Relaxed point defects in AlMg3P3 (P21/c)

Each is one defect in a periodic cell, named by the atoms that it adds and removes. Nearby atoms may have rearranged, and its site needn't be the most stable one. Unless it was free, the lattice is the bulk crystal's, which may come from another functional.

One P vacancy (Al16Mg48P47, charge +3), relaxed in r2SCAN:
111
Lattice="0.8175 8.2223 -7.0081 0.8175 -8.2223 -7.0081 -20.97 0 0.0125" pbc="T T T"
P -15.708 0.937 -13.164
Al -13.269 1.093 -12.758
P -8.915 1.018 -12.253
P 1.409 -1.028 -12.247
Mg -5.226 0.954 -11.869
P -2.335 1.17 -11.606
Mg 0.135 -3.064 -11.266
Mg 0.155 1.009 -11.279
Mg -8.082 3.152 -11.013
Mg -8.146 -1.106 -10.93
P -5.563 3.194 -10.84
Mg -15.513 0.939 -10.661
Al -15.362 -3.015 -10.598
P -5.644 -1.158 -10.59
Al -3.189 3.035 -10.456
Mg -3.056 -0.913 -10.409
P -12.874 1.155 -10.445
P -12.974 -3.183 -10.184
Mg -10.376 1.095 -10.094
Mg -10.455 -3.143 -10.002
Mg -18.604 -1.067 -9.781
Mg -18.587 3.09 -9.797
P -16.096 -5.03 -9.625
P -16.092 3.164 -9.629
P -16.145 -1.138 -9.417
Al -13.666 -5.196 -9.254
Al -13.661 3.006 -9.258
Mg -13.37 -0.94 -9.17
P -9.333 -5.131 -8.75
P 0.986 -3.111 -8.754
P -9.581 -1.019 -8.766
P -19.926 1.017 -8.752
P -9.333 3.092 -8.751
P 0.996 5.099 -8.729
Mg -5.59 -5.062 -8.355
Mg -5.594 3.177 -8.354
Al -5.265 -1.093 -8.273
Mg -0.398 -1.029 -8.285
P -2.766 -5.268 -8.123
P -2.773 2.997 -8.129
P -2.819 -0.924 -7.881
Mg -0.312 -5.18 -7.7
Mg -0.32 3.031 -7.69
Mg -0.337 7.19 -7.688
Mg -8.47 -7.261 -7.514
Mg -8.465 0.965 -7.519
Mg -8.551 -3.011 -7.425
Mg -8.55 5.215 -7.422
P -5.949 -7.303 -7.335
P -5.94 0.924 -7.337
Mg -15.866 -5.043 -7.126
P -6.046 -2.952 -7.087
Al -15.776 -1.094 -7.094
Mg -15.855 3.184 -7.131
P -6.051 5.274 -7.074
Al -15.748 7.123 -7.074
Al -3.553 1.118 -6.96
Al -3.561 -7.131 -6.926
P -13.274 -5.278 -6.935
Mg -3.402 -3.179 -6.904
P -13.26 2.95 -6.938
Mg -3.415 5.06 -6.861
P -13.39 -0.918 -6.682
P -13.376 7.302 -6.671
Mg -10.776 -5.224 -6.593
Mg -10.765 3.007 -6.587
Mg -18.887 -3.488 -6.494
Mg -10.862 -0.953 -6.516
Mg -18.827 1.504 -6.527
Mg -10.856 7.263 -6.499
Mg -19.059 -7.235 -6.226
Mg -19.082 5.174 -6.206
P -16.49 0.93 -6.116
P -16.577 -2.954 -5.899
P -16.584 5.248 -5.919
Al -14.054 1.103 -5.741
Mg -13.705 5.054 -5.653
Mg -13.656 -3.166 -5.649
P -10.023 -3.091 -5.268
P -10.006 5.131 -5.262
P -20.338 -5.141 -5.239
P -9.727 1.017 -5.246
P -20.339 3.078 -5.232
Mg -6.054 0.948 -4.855
Al -5.696 -3.014 -4.769
Al -5.656 5.208 -4.763
P -3.208 1.142 -4.625
P -3.267 -3.143 -4.408
P -3.214 5.054 -4.357
Mg -8.889 3.156 -4.001
Mg -0.947 -3.67 -3.916
Mg -8.967 -1.109 -3.918
Mg -0.902 1.531 -3.943
P -6.37 3.2 -3.831
Al -16.183 -3.037 -3.573
P -6.465 -1.16 -3.572
Mg -16.33 0.957 -3.615
Mg -3.828 -0.925 -3.362
P -13.69 1.166 -3.426
Al -4 3.025 -3.437
P -13.798 -3.19 -3.175
Mg -11.189 1.106 -3.087
Mg -11.275 -3.152 -2.99
Mg -19.407 3.075 -2.777
P -16.939 -1.144 -2.406
Mg -19.368 -1.083 -2.196
Mg -14.11 -0.941 -2.146
P -10.418 -1.019 -1.759
P -20.734 1.008 -1.731
Al -6.068 -1.098 -1.253
P -3.648 -0.934 -0.869

One P vacancy (Al16Mg48P47, charge -1), relaxed in r2SCAN:
111
Lattice="0.8175 8.2223 -7.0081 0.8175 -8.2223 -7.0081 -20.97 0 0.0125" pbc="T T T"
P -15.721 0.943 -13.172
Al -13.318 1.099 -12.78
P 1.402 -1.026 -12.26
P -8.977 1.019 -12.256
Mg -5.013 0.936 -11.814
P -2.317 1.141 -11.576
Mg 0.189 -3.062 -11.226
Mg 0.21 0.993 -11.155
Mg -8.059 3.121 -10.991
Mg -8.101 -1.076 -10.929
P -5.536 3.173 -10.813
Mg -15.606 0.948 -10.679
Al -15.423 -3.022 -10.607
P -5.602 -1.159 -10.554
P -12.915 1.151 -10.451
Al -3.116 3.018 -10.407
Mg -2.915 -0.951 -10.334
P -13.001 -3.189 -10.21
Mg -10.417 1.079 -10.077
Mg -10.469 -3.123 -10.026
P -16.135 -5.046 -9.663
Mg -18.745 -1.062 -9.728
Mg -18.715 3.049 -9.738
P -16.134 3.177 -9.66
P -16.204 -1.143 -9.433
Al -13.734 -5.213 -9.281
Al -13.727 3.016 -9.268
Mg -13.51 -0.951 -9.199
P 1.013 5.2 -8.909
P -19.929 -3.149 -8.757
P -9.554 -1.019 -8.759
P -9.379 -5.13 -8.748
P -9.377 3.093 -8.749
P -19.951 0.942 -8.611
Mg -5.402 -5.047 -8.301
Mg -5.425 3.169 -8.317
Al -5.186 -1.096 -8.222
P -2.73 -5.245 -8.073
P -2.735 2.982 -8.082
P -2.781 -0.912 -7.857
Mg -0.199 3.087 -7.785
Mg -0.208 7.204 -7.764
Mg -0.215 -5.162 -7.685
Mg -8.457 -7.229 -7.481
Mg -8.456 0.988 -7.486
Mg -8.51 -3.029 -7.426
Mg -0.229 -1.263 -7.379
Mg -8.509 5.194 -7.43
P -5.926 -7.294 -7.303
P -5.926 0.929 -7.303
Mg -16.017 -5.038 -7.168
Mg -15.986 3.184 -7.173
P -6.013 -2.958 -7.057
Al -15.834 -1.074 -7.102
P -6.011 5.266 -7.057
Al -15.824 7.142 -7.106
Al -3.504 -7.129 -6.9
P -13.337 -5.246 -6.947
Al -3.503 1.098 -6.913
P -13.308 2.972 -6.942
Mg -3.256 -3.135 -6.811
Mg -3.324 5.067 -6.833
P -13.411 -0.92 -6.703
P -13.401 7.31 -6.715
Mg -10.831 -5.188 -6.578
Mg -10.813 3.036 -6.57
Mg -10.88 -0.985 -6.52
Mg -10.875 7.231 -6.524
Mg -19.134 5.222 -6.363
Mg -19.107 -7.263 -6.29
Mg -19.185 -3.216 -6.28
P -16.525 0.961 -6.19
Mg -19.133 1.02 -6.048
P -16.661 -2.943 -5.92
P -16.61 5.267 -5.931
Al -14.139 1.104 -5.77
Mg -13.915 -3.149 -5.686
Mg -13.907 5.076 -5.697
P -9.969 -3.09 -5.254
P 0.603 3.233 -5.325
P -9.948 5.133 -5.25
P -20.276 -5.29 -5.2
P -9.778 1.02 -5.244
Mg -5.833 0.941 -4.814
Al -5.602 -3.035 -4.736
Al -5.606 5.199 -4.728
P -3.095 1.129 -4.582
Mg -0.614 -3.124 -4.482
P -3.214 -3.187 -4.321
P -3.2 5.04 -4.342
Mg -0.548 1.188 -4.235
Mg -8.859 3.12 -3.973
Mg -8.918 -1.083 -3.926
P -6.324 3.175 -3.794
Mg -16.489 0.936 -3.699
Al -16.247 -3.019 -3.591
P -6.416 -1.158 -3.559
P -13.732 1.151 -3.446
Al -3.9 3.01 -3.401
Mg -3.736 -0.953 -3.332
P -13.824 -3.185 -3.196
Mg -11.235 1.079 -3.072
Mg -11.291 -3.118 -3.011
Mg -19.536 -0.852 -3.043
Mg -19.507 3.083 -2.837
P -17.032 -1.148 -2.421
Mg -14.356 -0.937 -2.205
P -10.36 -1.019 -1.751
P 0.193 1.057 -1.754
Al -6.014 -1.089 -1.231
P -3.604 -0.925 -0.841

One P vacancy (Al16Mg48P47, charge -3), relaxed in r2SCAN:
111
Lattice="0.8175 8.2223 -7.0081 0.8175 -8.2223 -7.0081 -20.97 0 0.0125" pbc="T T T"
P -15.718 0.925 -13.194
Al -13.312 1.085 -12.804
P 1.401 -1.022 -12.257
P -8.972 1.018 -12.256
Mg -5.005 0.945 -11.792
P -2.317 1.137 -11.552
Mg 0.243 1.006 -11.155
Mg 0.208 -3.041 -11.143
Mg -8.053 3.115 -10.984
Mg -8.097 -1.083 -10.931
P -5.543 3.175 -10.777
Mg -15.629 0.942 -10.702
Al -15.436 -3.042 -10.63
P -5.615 -1.138 -10.532
P -12.914 1.143 -10.472
Al -3.114 3.011 -10.371
Mg -2.915 -0.947 -10.294
P -13.004 -3.204 -10.231
Mg -10.422 1.075 -10.08
Mg -10.484 -3.123 -10.024
Mg -18.72 3.075 -9.787
Mg -18.778 -1.06 -9.675
P -16.121 3.182 -9.702
P -16.204 -1.157 -9.46
Al -13.751 -5.245 -9.319
Al -13.726 3.027 -9.303
Mg -13.528 -0.961 -9.225
P 0.993 5.148 -8.86
P -9.553 -1.023 -8.76
P -9.388 -5.133 -8.747
P 1.001 -3.083 -8.652
P -19.876 1.014 -8.654
P -9.38 3.091 -8.75
Mg -5.382 -5.036 -8.27
Mg -5.396 3.15 -8.276
Al -5.178 -1.092 -8.192
P -2.727 -5.24 -8.048
P -2.728 2.961 -8.047
P -2.799 -0.922 -7.833
Mg -0.165 7.197 -7.806
Mg -0.173 -5.197 -7.749
Mg -0.17 3.058 -7.735
Mg -8.445 -7.227 -7.481
Mg -8.448 0.987 -7.48
Mg -8.502 -3.035 -7.426
Mg -8.499 5.189 -7.425
P -5.919 -7.294 -7.285
P -5.94 0.927 -7.262
Mg -16.016 -5.06 -7.201
Mg -15.983 3.189 -7.219
Al -15.817 -1.084 -7.132
Al -15.817 7.124 -7.134
P -13.319 -5.272 -6.981
P -6.019 -2.959 -7.028
P -13.296 2.981 -6.972
P -6.006 5.265 -7.041
Al -3.489 -7.129 -6.879
Mg -0.262 -0.983 -6.885
Al -3.478 1.077 -6.864
Mg -3.181 -3.131 -6.769
Mg -3.294 5.058 -6.805
P -13.391 -0.924 -6.731
P -13.388 7.308 -6.749
Mg -10.834 -5.198 -6.579
Mg -10.82 3.038 -6.577
Mg -10.88 -0.99 -6.519
Mg -10.88 7.238 -6.537
Mg -19.133 -7.279 -6.375
P -16.493 0.965 -6.256
Mg -19.149 5.223 -6.346
Mg -19.174 -3.12 -6.113
Mg -19.137 1.064 -6.067
P -16.588 -2.97 -5.963
P -16.603 5.254 -5.952
Al -14.141 1.106 -5.802
Mg -13.924 -3.168 -5.728
Mg -13.906 5.079 -5.722
P -20.305 -5.318 -5.267
P -9.958 -3.093 -5.252
P -20.341 3.285 -5.255
P -9.963 5.137 -5.255
P -9.785 1.021 -5.244
Mg -5.817 0.98 -4.767
Al -5.594 -3.038 -4.709
Al -5.618 5.222 -4.704
P -3.161 1.164 -4.531
Mg -0.578 -3.147 -4.402
Mg -0.586 1.12 -4.447
P -3.219 -3.195 -4.281
P -3.212 5.05 -4.315
Mg -8.876 3.132 -3.97
Mg -8.903 -1.079 -3.928
Mg -16.707 0.898 -3.779
P -6.372 3.217 -3.762
Al -16.247 -3.013 -3.629
P -6.412 -1.15 -3.542
P -13.73 1.135 -3.481
Mg -19.521 -1 -3.441
Al -3.935 3.031 -3.368
Mg -3.707 -0.944 -3.315
P -13.803 -3.179 -3.229
Mg -11.253 1.071 -3.071
Mg -11.291 -3.11 -3.011
Mg -19.556 3.104 -2.795
P -16.958 3.153 -2.684
P -17.043 -1.176 -2.429
Mg -14.422 -0.933 -2.248
P 0.216 0.985 -1.882
P -10.338 -1.018 -1.748
Al -5.998 -1.091 -1.217
P -3.596 -0.93 -0.818

One P vacancy (Al16Mg48P47, charge -2, atomic moments summing to 0.2 μB), relaxed in r2SCAN:
111
Lattice="0.8175 8.2223 -7.0081 0.8175 -8.2223 -7.0081 -20.97 0 0.0125" pbc="T T T"
P -15.725 0.93 -13.176
Al -13.318 1.09 -12.787
P 1.397 -1.032 -12.266
P -8.977 1.022 -12.258
Mg -5.012 0.944 -11.815
P -2.318 1.145 -11.575
Mg 0.198 -3.064 -11.186
Mg 0.225 0.998 -11.166
Mg -8.057 3.12 -10.99
Mg -8.104 -1.077 -10.933
P -5.539 3.178 -10.806
Mg -15.621 0.948 -10.685
Al -15.431 -3.033 -10.613
P -5.613 -1.147 -10.559
P -12.919 1.148 -10.456
Al -3.116 3.019 -10.398
Mg -2.922 -0.945 -10.331
P -13.005 -3.198 -10.214
Mg -10.422 1.078 -10.08
Mg -10.477 -3.121 -10.026
Mg -18.721 3.06 -9.773
P -16.145 -5.057 -9.672
Mg -18.76 -1.065 -9.714
P -16.132 3.181 -9.674
P -16.205 -1.15 -9.443
Al -13.747 -5.229 -9.296
Al -13.729 3.022 -9.28
Mg -13.521 -0.956 -9.208
P 1.003 5.172 -8.894
P -9.386 -5.13 -8.75
P -9.555 -1.019 -8.76
P -9.381 3.094 -8.752
P -19.948 -3.108 -8.688
P -19.915 0.97 -8.639
Mg -5.388 -5.034 -8.295
Mg -5.413 3.164 -8.308
Al -5.189 -1.089 -8.223
P -2.726 -5.237 -8.069
P -2.733 2.973 -8.073
P -2.803 -0.909 -7.865
Mg -0.185 3.066 -7.768
Mg -0.192 7.193 -7.794
Mg -0.19 -5.18 -7.721
Mg -8.454 -7.225 -7.485
Mg -8.458 0.991 -7.484
Mg -8.506 -3.031 -7.428
Mg -8.507 5.193 -7.431
P -5.924 -7.288 -7.306
P -5.939 0.932 -7.296
Mg -16.02 -5.054 -7.18
Mg -0.244 -1.118 -7.19
Mg -15.99 3.184 -7.19
P -6.014 -2.953 -7.053
Al -15.826 -1.081 -7.113
P -6.01 5.269 -7.061
Al -15.818 7.13 -7.108
P -13.329 -5.263 -6.961
P -13.305 2.976 -6.953
Al -3.498 -7.123 -6.899
Al -3.502 1.09 -6.9
Mg -3.207 -3.122 -6.796
Mg -3.31 5.067 -6.83
P -13.403 -0.924 -6.713
P -13.393 7.305 -6.719
Mg -10.834 -5.19 -6.58
Mg -10.817 3.039 -6.575
Mg -10.881 -0.988 -6.521
Mg -10.876 7.235 -6.53
Mg -19.147 5.21 -6.359
Mg -19.126 -7.276 -6.346
Mg -19.173 -3.146 -6.173
P -16.511 0.96 -6.221
Mg -19.132 1.004 -6.047
P -16.614 -2.961 -5.936
P -16.611 5.258 -5.935
Al -14.143 1.103 -5.785
Mg -13.922 -3.162 -5.703
Mg -13.91 5.073 -5.702
P -9.965 -3.09 -5.255
P 0.609 3.238 -5.306
P -9.955 5.135 -5.254
P -20.289 -5.3 -5.241
P -9.786 1.021 -5.245
Mg -5.824 0.962 -4.802
Al -5.596 -3.033 -4.734
Al -5.613 5.211 -4.728
P -3.135 1.153 -4.568
Mg -0.594 -3.108 -4.459
Mg -0.567 1.103 -4.377
P -3.216 -3.186 -4.306
P -3.206 5.049 -4.34
Mg -8.869 3.125 -3.972
Mg -8.914 -1.078 -3.929
P -6.347 3.198 -3.788
Mg -16.575 0.916 -3.732
Al -16.245 -3.014 -3.603
P -6.415 -1.152 -3.561
P -13.742 1.14 -3.461
Al -3.917 3.025 -3.395
Mg -3.725 -0.944 -3.334
P -13.814 -3.183 -3.208
Mg -19.507 -0.942 -3.23
Mg -11.251 1.077 -3.073
Mg -11.292 -3.112 -3.014
Mg -19.541 3.08 -2.826
P -17.026 -1.162 -2.41
Mg -14.385 -0.939 -2.214
P -10.354 -1.016 -1.752
P 0.194 1.006 -1.839
Al -6.009 -1.085 -1.234
P -3.602 -0.922 -0.84
